Relaxed structures from a DFT study of the aqueous oxidation of the Ge-Ge bond of Ge(OH)3-GeH3 (a cluster model of germanium) by peracetic acid; 3 further explicit waters, multistep oxidation

They can include metastable forms and fragments. Learned potentials proposed many of the starting structures.

The reactants' complex (2 C, 2 Ge, 16 H and 9 O atoms, singlet), relaxed in B3LYP-D4 in a continuum of water:
29
pbc="F F F"
O -0.899 -1.323 0.18
Ge 0.564 -1.047 -0.852
O 1.651 -2.482 -0.571
O 1.558 0.249 -0.123
Ge -0.09 -0.67 -3.169
O -2.912 0.232 -0.337
O -2.191 1.209 -1.092
C -1.592 2.15 -0.327
C -0.81 3.098 -1.181
O -1.672 2.171 0.884
O 2.029 -2.962 2.118
O 0.593 1.253 2.275
O -0.152 -1.388 2.767
H -0.68 -1.377 1.155
H 1.36 -3.27 -1.059
H 1.227 0.581 0.746
H 0.813 -1.534 -4.061
H 0.102 0.821 -3.472
H -1.56 -1.085 -3.309
H -2.169 -0.424 -0.101
H -0.901 4.111 -0.768
H 0.248 2.791 -1.126
H -1.134 3.071 -2.228
H 2.896 -2.606 2.364
H 1.962 -2.825 1.142
H -0.186 1.749 1.951
H 1.123 1.888 2.781
H 0.155 -0.455 2.772
H 0.666 -1.926 2.641

The products' complex (2 C, 2 Ge, 16 H and 9 O atoms, singlet), relaxed in B3LYP-D4 in a continuum of water:
29
pbc="F F F"
O 3.245 -0.644 2.141
Ge 1.655 -0.221 1.474
O 0.485 -1.437 2.033
O 1.372 1.397 2.118
Ge 1.784 -1.477 -1.54
O 1.666 -0.134 -0.296
O -1.775 -0.518 0.701
C -1.966 -0.833 -0.481
C -2.172 -2.255 -0.907
O -1.977 0.038 -1.458
O 1.337 2.324 -1.435
O -1.332 2.464 -0.911
O -1.277 1.927 1.796
H 3.588 -1.483 1.794
H -0.394 -1.275 1.621
H 0.415 1.652 2.054
H 1.396 -2.783 -0.836
H 3.242 -1.475 -2.021
H 0.796 -1.062 -2.634
H -1.557 1.039 1.463
H -1.203 -2.643 -1.265
H -2.504 -2.866 -0.059
H -2.886 -2.316 -1.74
H 1.517 1.457 -0.994
H 1.865 2.971 -0.943
H -0.361 2.493 -1.119
H -1.737 1 -1.171
H -1.373 2.53 0.067
H -1.849 2.13 2.551

An intermediate (2 C, 2 Ge, 16 H and 9 O atoms, singlet), relaxed in B3LYP-D4 in a continuum of water:
29
pbc="F F F"
O 0.487 -0.1 1.034
Ge -0.007 1.232 -0.155
O -0.846 2.253 1.204
O 1.325 2.459 -0.316
Ge -2.024 0.982 -1.518
O 0.853 0.115 -1.686
O 2.289 0.146 -1.845
C 2.946 -0.8 -1.162
C 4.412 -0.786 -1.473
O 2.401 -1.572 -0.388
O -2.787 0.972 2.468
O -1.52 -1.205 2.086
O -2.731 -2.541 0.204
H 1.062 -0.748 0.571
H -2.082 1.539 2.029
H 1.987 2.164 -0.962
H -1.971 1.982 -2.687
H -3.26 1.27 -0.648
H -2.12 -0.447 -2.083
H -2.669 -2.047 -0.631
H 4.665 -1.732 -1.976
H 4.69 0.058 -2.116
H 4.972 -0.745 -0.526
H -0.655 -0.8 1.659
H -2.815 1.251 3.396
H -1.989 -1.735 1.359
H -0.205 2.607 1.841
H -2.105 -0.38 2.301
H -2.302 -3.392 0.021

A reactant or product on its own (2 Ge, 6 H and 4 O atoms, singlet), relaxed in B3LYP-D4 in a continuum of water:
12
pbc="F F F"
O 0.751 0.957 1.778
Ge 0.518 -0.441 0.703
O 2.046 -0.387 -0.206
O 0.277 -1.965 1.586
O -0.917 -0.34 -0.299
Ge -1.359 0.875 -1.596
H -0.001 1.093 2.377
H 2.109 -1.09 -0.872
H 0.998 -2.139 2.215
H -2.833 0.562 -1.876
H -1.14 2.277 -1.008
H -0.447 0.598 -2.801
